Relaxed structures from a DFT study of these cases:
- bulk polar (Pca21) ZrO2; stress-free
- bulk NiAs-type MoN; stress-free
- a shorted capacitor of polar (Pca21) ZrO2 (001) between Mo-ended MoN(0001) electrodes; 8 cation planes thick, NiAs-type MoN strained to fit the film, abrupt single-domain model

They can include metastable forms, forms that only their symmetry keeps from distorting, and reference structures, such as a clean host or a free molecule. Many lattices were held, and may come from another functional. Learned potentials proposed many of the starting structures, and made any amorphous part.

A periodic stack of film and electrode (20 Mo, 16 N, 32 O and 16 Zr atoms), relaxed in r2SCAN+rVV10 with its third lattice vector free:
84
Lattice="0 5.0591 0 -5.2694 0 0 0.6318 -0.9577 34.7488" pbc="T T T"
Zr -2.817 2.606 0.099
Zr -0.166 4.972 0.098
O -1.903 0.914 0.743
O -4.538 1.6 0.757
O -1.24 3.563 1.299
O -3.877 4.022 1.296
Zr -5.106 2.614 2.615
Zr -2.468 4.978 2.611
O -0.683 0.89 3.26
O -3.315 1.644 3.257
O -1.397 3.592 3.85
O -4.031 4.002 3.848
Zr -0.164 -0.088 5.152
Zr -2.798 2.621 5.152
O -1.953 0.885 5.78
O -4.588 1.65 5.778
O -1.237 3.587 6.394
O -3.871 4.006 6.393
Zr -2.461 -0.088 7.687
Zr -5.096 2.622 7.687
O -0.666 0.879 8.304
O -3.301 1.655 8.303
O -1.382 3.586 8.932
O -4.017 4.007 8.932
Zr -0.158 -0.087 10.219
Zr -2.793 2.622 10.219
O -1.96 0.87 10.821
O -4.596 1.666 10.819
O -1.238 3.583 11.471
O -3.872 4.012 11.47
Zr -2.449 -0.086 12.747
Zr 0.185 2.622 12.745
O -0.629 0.845 13.307
O -3.265 1.689 13.306
O -1.36 3.57 14.014
O -3.996 4.021 14.014
Zr -0.178 -0.085 15.259
Zr -2.811 2.617 15.256
O -1.989 0.841 15.752
O -4.621 1.688 15.763
O -1.306 3.565 16.601
O -3.94 4.022 16.599
Zr -2.452 -0.114 17.794
Zr 0.186 2.65 17.786
O -0.888 1.049 18.266
O -3.538 1.467 18.284
Mo -0.997 1.206 20.348
Mo -3.637 1.266 20.375
Mo -2.373 3.735 20.426
Mo 0.304 3.76 20.469
N -2.334 0.305 21.741
N 0.305 0.354 21.754
N -1.015 2.782 21.828
N -3.662 2.796 21.859
Mo -3.651 1.124 23.297
Mo -1.02 1.138 23.286
Mo -2.334 3.816 23.283
Mo 0.29 3.808 23.295
N -2.337 2.117 24.65
N 0.295 2.122 24.641
N -3.657 -0.421 24.793
N -1.021 -0.415 24.798
Mo -3.661 1.309 26.17
Mo -1.022 1.308 26.169
Mo -2.334 3.617 26.174
Mo 0.299 3.618 26.178
N -2.338 0.285 27.529
N 0.302 0.29 27.543
N -3.656 2.811 27.706
N -1.019 2.82 27.712
Mo -3.64 1.097 29.064
Mo -1.02 1.096 29.053
Mo -2.359 3.827 29.053
Mo 0.3 3.83 29.055
N 0.298 2.101 30.446
N -2.336 2.127 30.496
N -3.65 -0.42 30.623
N -1.025 -0.413 30.601
Mo -3.637 1.243 31.944
Mo -1.029 1.242 31.937
Mo 0.271 3.682 31.914
Mo -2.301 3.656 31.957
O -3.663 2.748 33.483
O -0.992 2.816 33.482
